Relaxed surfaces of SiNi11Au6 (P-3)

Miller indices refer to the conventional cell with roughly a = 5.0 Å, c = 11.2 Å. A slab's termination, or an adsorbate's site, needn't be the most stable one. Unless it was free, the lattice is the bulk crystal's, which may come from another functional.

A (0001) slab (6 Au, 11 Ni and 1 Si atoms, net moment 7.1 μB), relaxed in r2SCAN with the first 4 atoms held:
18
Lattice="4.9256 0 0 -2.4628 4.2657 0 0 0 22.908" pbc="T T F"
Si 0 0 11.454
Ni 2.463 0 11.454
Ni -1.231 2.133 11.454
Ni 1.231 2.133 11.454
Au 3.281 0.008 7.097
Au 0.829 1.421 7.097
Au 3.278 2.837 7.097
Ni 2.463 1.422 9.375
Ni -0.028 1.416 9.513
Ni 1.251 3.534 9.513
Ni -1.223 3.582 9.513
Ni 1.212 0.732 13.395
Ni 3.686 0.684 13.395
Ni 2.491 2.85 13.395
Ni 0 2.844 13.533
Au -0.816 1.429 15.811
Au 1.633 2.845 15.811
Au -0.818 4.258 15.811

A (0001) slab with O added as an adsorbate (18 Au, 33 Ni, 1 O and 3 Si atoms, net moment 20.6 μB), relaxed in r2SCAN with the first 33 atoms held:
55
Lattice="0 8.5314 0 -7.3884 4.2657 0 0 0 22.908" pbc="T T F"
Au -1.647 2.837 5.847
Au -4.108 4.274 5.847
Au -6.559 5.686 5.847
Au -1.633 5.686 5.847
Au -4.11 7.103 5.847
Au -6.571 8.539 5.847
Au -1.645 8.539 5.847
Au -4.096 9.952 5.847
Au -6.573 11.368 5.847
Ni -2.463 1.422 8.125
Ni -4.926 5.688 8.125
Ni 0 5.688 8.125
Ni -0.028 1.416 8.263
Ni -3.675 3.534 8.263
Ni -6.149 3.582 8.263
Ni -1.223 3.582 8.263
Ni -2.491 5.681 8.263
Ni -6.138 7.8 8.263
Ni -3.686 7.848 8.263
Ni -1.212 7.8 8.263
Ni -4.953 9.947 8.263
Si 0 0 10.204
Ni -3.694 2.133 10.204
Ni -1.231 2.133 10.204
Ni -4.926 4.266 10.204
Si -2.463 4.266 10.204
Ni 0 4.266 10.204
Ni -6.157 6.399 10.204
Ni -3.694 6.399 10.204
Ni -1.231 6.399 10.204
Si -4.926 8.531 10.204
Ni -2.463 8.531 10.204
Ni -6.157 10.664 10.204
Ni -6.169 4.965 12.123
Ni -3.707 9.235 12.121
Ni -1.23 0.71 12.166
Ni -2.465 2.846 12.161
Ni 0 2.845 12.227
Ni -3.683 4.977 12.155
Ni -1.237 4.969 12.197
Ni -4.949 7.111 12.175
Ni -2.466 7.109 12.22
Ni -0.001 7.104 12.169
Ni -6.157 9.241 12.167
Ni -4.945 11.372 12.231
Au -3.686 3.601 14.426
Au -3.702 6.415 14.439
Au -1.202 7.848 14.435
Au -1.221 2.167 14.45
Au -6.062 7.816 14.462
Au -6.061 10.745 14.471
Au -6.168 5.016 14.644
Au -3.616 9.271 14.641
Au -1.424 5.009 14.884
O -6.953 9.297 15.795

A (0001) slab with O2H added as an adsorbate (18 Au, 1 H, 33 Ni, 2 O and 3 Si atoms, net moment 20.9 μB), relaxed in r2SCAN with the first 33 atoms held:
57
Lattice="0 8.5314 0 -7.3884 4.2657 0 0 0 22.908" pbc="T T F"
Au -1.647 2.837 5.847
Au -4.108 4.274 5.847
Au -6.559 5.686 5.847
Au -1.633 5.686 5.847
Au -4.11 7.103 5.847
Au -6.571 8.539 5.847
Au -1.645 8.539 5.847
Au -4.096 9.952 5.847
Au -6.573 11.368 5.847
Ni -2.463 1.422 8.125
Ni -4.926 5.688 8.125
Ni 0 5.688 8.125
Ni -0.028 1.416 8.263
Ni -3.675 3.534 8.263
Ni -6.149 3.582 8.263
Ni -1.223 3.582 8.263
Ni -2.491 5.681 8.263
Ni -6.138 7.8 8.263
Ni -3.686 7.848 8.263
Ni -1.212 7.8 8.263
Ni -4.953 9.947 8.263
Si 0 0 10.204
Ni -3.694 2.133 10.204
Ni -1.231 2.133 10.204
Ni -4.926 4.266 10.204
Si -2.463 4.266 10.204
Ni 0 4.266 10.204
Ni -6.157 6.399 10.204
Ni -3.694 6.399 10.204
Ni -1.231 6.399 10.204
Si -4.926 8.531 10.204
Ni -2.463 8.531 10.204
Ni -6.157 10.664 10.204
Ni -6.17 4.964 12.128
Ni -1.26 4.957 12.145
Ni -3.71 9.233 12.131
Ni -2.471 2.841 12.17
Ni -0.005 2.844 12.227
Ni -3.698 4.977 12.17
Ni -4.931 7.112 12.157
Ni -2.463 7.104 12.233
Ni -0.008 7.106 12.18
Ni -6.165 9.246 12.175
Ni -1.233 9.236 12.164
Ni -4.948 11.361 12.257
Au -6.095 7.835 14.428
Au -1.226 7.929 14.429
Au -1.203 2.186 14.481
Au -3.633 3.618 14.465
Au -3.666 6.437 14.481
Au -6.084 10.733 14.485
Au -6.118 5.028 14.653
Au -1.2 4.998 14.663
Au -3.673 9.293 14.667
O -7.345 10.163 16.392
O -0.57 7.143 16.84
H -1.31 6.806 17.365

A (0001) slab with O2H added as an adsorbate (18 Au, 1 H, 33 Ni, 2 O and 3 Si atoms, net moment 20.7 μB), relaxed in r2SCAN with the first 33 atoms held:
57
Lattice="0 8.5314 0 -7.3884 4.2657 0 0 0 22.908" pbc="T T F"
Au -1.647 2.837 5.847
Au -4.108 4.274 5.847
Au -6.559 5.686 5.847
Au -1.633 5.686 5.847
Au -4.11 7.103 5.847
Au -6.571 8.539 5.847
Au -1.645 8.539 5.847
Au -4.096 9.952 5.847
Au -6.573 11.368 5.847
Ni -2.463 1.422 8.125
Ni -4.926 5.688 8.125
Ni 0 5.688 8.125
Ni -0.028 1.416 8.263
Ni -3.675 3.534 8.263
Ni -6.149 3.582 8.263
Ni -1.223 3.582 8.263
Ni -2.491 5.681 8.263
Ni -6.138 7.8 8.263
Ni -3.686 7.848 8.263
Ni -1.212 7.8 8.263
Ni -4.953 9.947 8.263
Si 0 0 10.204
Ni -3.694 2.133 10.204
Ni -1.231 2.133 10.204
Ni -4.926 4.266 10.204
Si -2.463 4.266 10.204
Ni 0 4.266 10.204
Ni -6.157 6.399 10.204
Ni -3.694 6.399 10.204
Ni -1.231 6.399 10.204
Si -4.926 8.531 10.204
Ni -2.463 8.531 10.204
Ni -6.157 10.664 10.204
Ni -2.463 2.86 12.13
Ni -4.93 7.126 12.128
Ni -0.003 7.134 12.134
Ni -1.229 0.725 12.172
Ni -4.932 2.854 12.23
Ni -6.158 4.987 12.172
Ni -3.687 4.981 12.158
Ni -1.222 4.978 12.188
Ni -2.459 7.12 12.228
Ni -6.163 9.247 12.186
Ni -3.701 9.245 12.161
Ni -0.001 2.877 12.258
Au -2.485 5.669 14.433
Au -4.876 9.934 14.435
Au -4.912 4.257 14.482
Au -7.375 5.653 14.456
Au -7.374 8.509 14.509
Au -2.45 8.525 14.484
Au -7.378 11.371 14.611
Au -2.449 2.826 14.663
Au -4.907 7.087 14.654
O -7.203 8.917 16.62
O -7.33 10.332 16.892
H -0.837 6.112 17.261

A (0001) slab (18 Au, 33 Ni and 3 Si atoms, net moment 21.2 μB), relaxed in r2SCAN with the first 33 atoms held:
54
Lattice="0 8.5314 0 -7.3884 4.2657 0 0 0 22.908" pbc="T T F"
Au -1.647 2.837 5.847
Au -4.108 4.274 5.847
Au -6.559 5.686 5.847
Au -1.633 5.686 5.847
Au -4.11 7.103 5.847
Au -6.571 8.539 5.847
Au -1.645 8.539 5.847
Au -4.096 9.952 5.847
Au -6.573 11.368 5.847
Ni -2.463 1.422 8.125
Ni -4.926 5.688 8.125
Ni 0 5.688 8.125
Ni -0.028 1.416 8.263
Ni -3.675 3.534 8.263
Ni -6.149 3.582 8.263
Ni -1.223 3.582 8.263
Ni -2.491 5.681 8.263
Ni -6.138 7.8 8.263
Ni -3.686 7.848 8.263
Ni -1.212 7.8 8.263
Ni -4.953 9.947 8.263
Si 0 0 10.204
Ni -3.694 2.133 10.204
Ni -1.231 2.133 10.204
Ni -4.926 4.266 10.204
Si -2.463 4.266 10.204
Ni 0 4.266 10.204
Ni -6.157 6.399 10.204
Ni -3.694 6.399 10.204
Ni -1.231 6.399 10.204
Si -4.926 8.531 10.204
Ni -2.463 8.531 10.204
Ni -6.157 10.664 10.204
Ni -6.169 4.967 12.133
Ni -1.243 4.968 12.133
Ni -3.706 9.233 12.133
Ni -2.47 2.845 12.173
Ni -0.007 2.839 12.234
Ni -3.695 4.974 12.173
Ni -4.933 7.111 12.173
Ni -2.47 7.105 12.234
Ni -0.008 7.11 12.173
Ni -6.158 9.24 12.173
Ni -1.233 9.24 12.173
Ni -4.933 11.37 12.235
Au -1.241 2.143 14.476
Au -3.687 3.575 14.468
Au -3.704 6.41 14.476
Au -6.15 7.841 14.468
Au -1.224 7.841 14.469
Au -6.169 10.675 14.478
Au -6.158 4.993 14.668
Au -1.232 4.994 14.668
Au -3.696 9.259 14.668
